Relaxed structures: RbCuHfN2

In RbCuHfN2, one Cu atom in 6 was replaced by Zn, Pd or Ag. All runs used one cell of 30 atoms, in which the atoms and the lattice relaxed.

RbCuHfN2 (P-4m2), relaxed in PBE (VASP):
{"group": "P-4m2", "cell": {"a": 3.776, "c": 6.608}, "sites": [["Cu", "1d", 0, 0, 0.5], ["Hf", "1c", 0.5, 0.5, 0.5], ["N", "2g", 0, 0.5, 0.6483], ["Rb", "1a", 0, 0, 0]]}

Zn substituting for Cu in RbCuHfN2 (P-4m2), 1 in 6, relaxed in PBE (VASP):
30
Lattice="-7.6093 3.8014 0 3.8048 3.8017 6.6659 3.8048 3.8017 -6.6659" pbc="T T T"
N 1.931 3.799 -4.276
N -1.931 7.606 -4.276
Cu 0.022 3.786 -3.306
Zn 3.805 3.802 -3.329
Hf -1.873 5.668 -3.346
Hf 1.873 5.736 -3.346
Cu -0.022 7.619 -3.306
N -3.796 5.724 -2.395
N 0 5.702 -2.373
N 3.796 5.681 -2.395
Rb -3.812 3.809 -0.004
Rb -0.002 3.806 0.005
Rb 0.003 7.599 0.005
Rb 3.812 7.596 -0.004
Rb 3.805 3.802 0.059
N -1.917 3.812 2.368
N 1.904 3.809 2.369
N -1.904 7.595 2.369
N 1.917 7.593 2.368
Hf 1.921 1.935 3.332
Cu -0.004 3.805 3.312
Cu 3.805 3.802 3.337
Hf -1.902 5.703 3.343
Hf 1.902 5.702 3.343
Cu 0.004 7.6 3.312
Hf -1.92 9.469 3.332
N -3.81 5.709 4.298
N 0 5.702 4.293
N 3.81 5.695 4.298
Rb 3.805 3.802 6.612

Pd substituting for Cu in RbCuHfN2 (P-4m2), 1 in 6, spin-polarized, relaxed in PBE (VASP):
30
Lattice="-7.5822 3.809 0 3.7923 3.8114 6.6472 3.7923 3.8114 -6.6472" pbc="T T T"
N 1.742 3.831 -4.257
N -1.77 7.614 -4.257
Pd 3.777 3.818 -3.743
Hf -1.898 5.692 -3.266
Hf 1.87 5.752 -3.266
Cu -0.008 3.812 -3.2
Cu -0.021 7.633 -3.2
N -3.819 5.642 -2.345
N -0.014 5.722 -2.253
N 3.791 5.802 -2.345
Rb 3.777 3.818 -0.157
Rb -3.792 3.809 0.065
Rb -0.028 3.783 0.084
Rb 3.764 7.636 0.065
Rb 0 7.661 0.084
N -1.929 3.82 2.415
N 1.883 3.832 2.358
N -1.911 7.613 2.358
N 1.901 7.625 2.415
Cu 3.777 3.818 3.131
Hf 1.892 1.94 3.339
Hf 5.663 5.696 3.339
Cu -0.014 3.844 3.401
Hf -1.92 5.72 3.355
Hf 1.892 5.725 3.355
Cu -0.014 7.601 3.401
N -3.806 5.741 4.314
N -0.014 5.722 4.33
N 3.778 5.704 4.314
Rb 3.777 3.818 6.449

Ag substituting for Cu in RbCuHfN2 (P-4m2), 1 in 6, relaxed in PBE (VASP):
30
Lattice="-7.6104 3.8015 0 3.8053 3.8018 6.6271 3.8053 3.8018 -6.6271" pbc="T T T"
N 1.767 3.803 -4.304
N -1.766 7.603 -4.304
Cu -0.004 3.785 -3.285
Ag 3.805 3.802 -3.341
Hf -1.872 5.672 -3.302
Hf 1.873 5.733 -3.302
Cu 0.004 7.62 -3.285
N -3.806 5.568 -2.318
N 0 5.703 -2.304
N 3.807 5.837 -2.318
Rb -3.777 3.765 0
Rb -0.003 3.794 0.01
Rb 3.805 3.802 0
Rb 0.003 7.612 0.01
Rb 3.777 7.64 0
N -1.918 3.808 2.343
N 1.92 3.808 2.321
N -1.919 7.598 2.321
N 1.919 7.598 2.343
Hf 1.928 1.936 3.314
Cu -0.005 3.821 3.304
Cu 3.805 3.802 3.302
Hf -1.905 5.708 3.304
Hf 1.905 5.698 3.304
Cu 0.005 7.584 3.304
Hf -1.927 9.469 3.314
N -3.798 5.725 4.294
N 0 5.703 4.257
N 3.798 5.68 4.294
Rb 3.805 3.802 6.605
